Relaxed surfaces of Nb3CP (Cmcm)

Miller indices refer to the conventional cell with roughly a = 3.3 Å, b = 10.6 Å, c = 8.1 Å. A slab's termination, or an adsorbate's site, needn't be the most stable one. Unless it was free, the lattice is the bulk crystal's, which may come from another functional.

A (130) slab (8 C, 24 Nb and 8 P atoms), relaxed in r2SCAN:
40
Lattice="7.2478 0 0 0 8.0622 0 0 0 23.1555" pbc="T T F"
P 1.93 6.047 7.318
Nb 4.448 6.047 7.744
C 4.889 0.054 7.894
C 4.889 3.977 7.894
Nb 7.016 4.517 7.885
Nb 7.016 7.577 7.885
P 0.695 2.016 8.036
Nb 2.782 0.476 8.306
Nb 2.782 3.556 8.306
Nb 5.439 2.016 8.51
P 6.814 6.047 9.768
Nb 2.074 6.047 9.857
Nb 4.797 4.5 10.205
Nb 4.797 7.593 10.205
C 2.603 0.007 10.409
C 2.603 4.024 10.409
Nb 0.447 0.497 10.564
Nb 0.447 3.534 10.564
P 5.664 2.016 10.936
Nb 3.158 2.016 10.958
P 4.53 6.047 12.22
Nb 7.035 6.047 12.197
Nb 2.499 4.528 12.592
Nb 2.499 7.565 12.592
C 0.343 4.038 12.746
C 0.343 8.055 12.746
Nb 5.397 0.469 12.951
Nb 5.397 3.562 12.951
Nb 0.871 2.016 13.299
P 3.38 2.016 13.388
Nb 4.755 6.047 14.645
Nb 0.163 4.507 14.85
Nb 0.163 7.587 14.85
P 2.251 6.047 15.12
Nb 3.177 0.486 15.271
Nb 3.177 3.545 15.271
C 5.304 4.085 15.262
C 5.304 8.008 15.262
Nb 5.746 2.016 15.411
P 1.016 2.016 15.838

A (130) slab with O added as an adsorbate (8 C, 24 Nb, 1 O and 8 P atoms), relaxed in r2SCAN with the first 20 atoms held:
41
Lattice="7.2478 0 0 0 8.0622 0 0 0 23.1555" pbc="T T F"
P 1.93 6.047 6.068
Nb 4.448 6.047 6.494
C 4.889 0.054 6.644
C 4.889 3.977 6.644
Nb 7.016 4.517 6.635
Nb 7.016 7.577 6.635
P 0.695 2.016 6.786
Nb 2.782 0.476 7.056
Nb 2.782 3.556 7.056
Nb 5.439 2.016 7.26
P 6.814 6.047 8.518
Nb 2.074 6.047 8.607
Nb 4.797 4.5 8.955
Nb 4.797 7.593 8.955
C 2.603 0.007 9.159
C 2.603 4.024 9.159
Nb 0.447 0.497 9.314
Nb 0.447 3.534 9.314
Nb 3.158 2.016 9.708
P 5.664 2.016 9.686
Nb 7.034 6.047 10.934
P 4.525 6.047 10.965
Nb 2.503 4.509 11.321
Nb 2.503 7.584 11.321
C 0.336 4.038 11.506
C 0.336 8.055 11.506
Nb 5.393 0.487 11.723
Nb 5.394 3.544 11.723
Nb 0.874 2.015 12.055
P 3.34 2.016 12.139
Nb 4.776 6.046 13.373
Nb 0.225 4.512 13.597
Nb 0.225 7.581 13.597
C 5.392 4.099 13.938
P 2.311 6.047 13.921
C 5.392 7.994 13.938
Nb 3.22 0.503 14.097
Nb 3.22 3.528 14.097
Nb 5.772 2.015 14.304
P 0.972 2.015 14.616
O 3.998 2.015 15.302
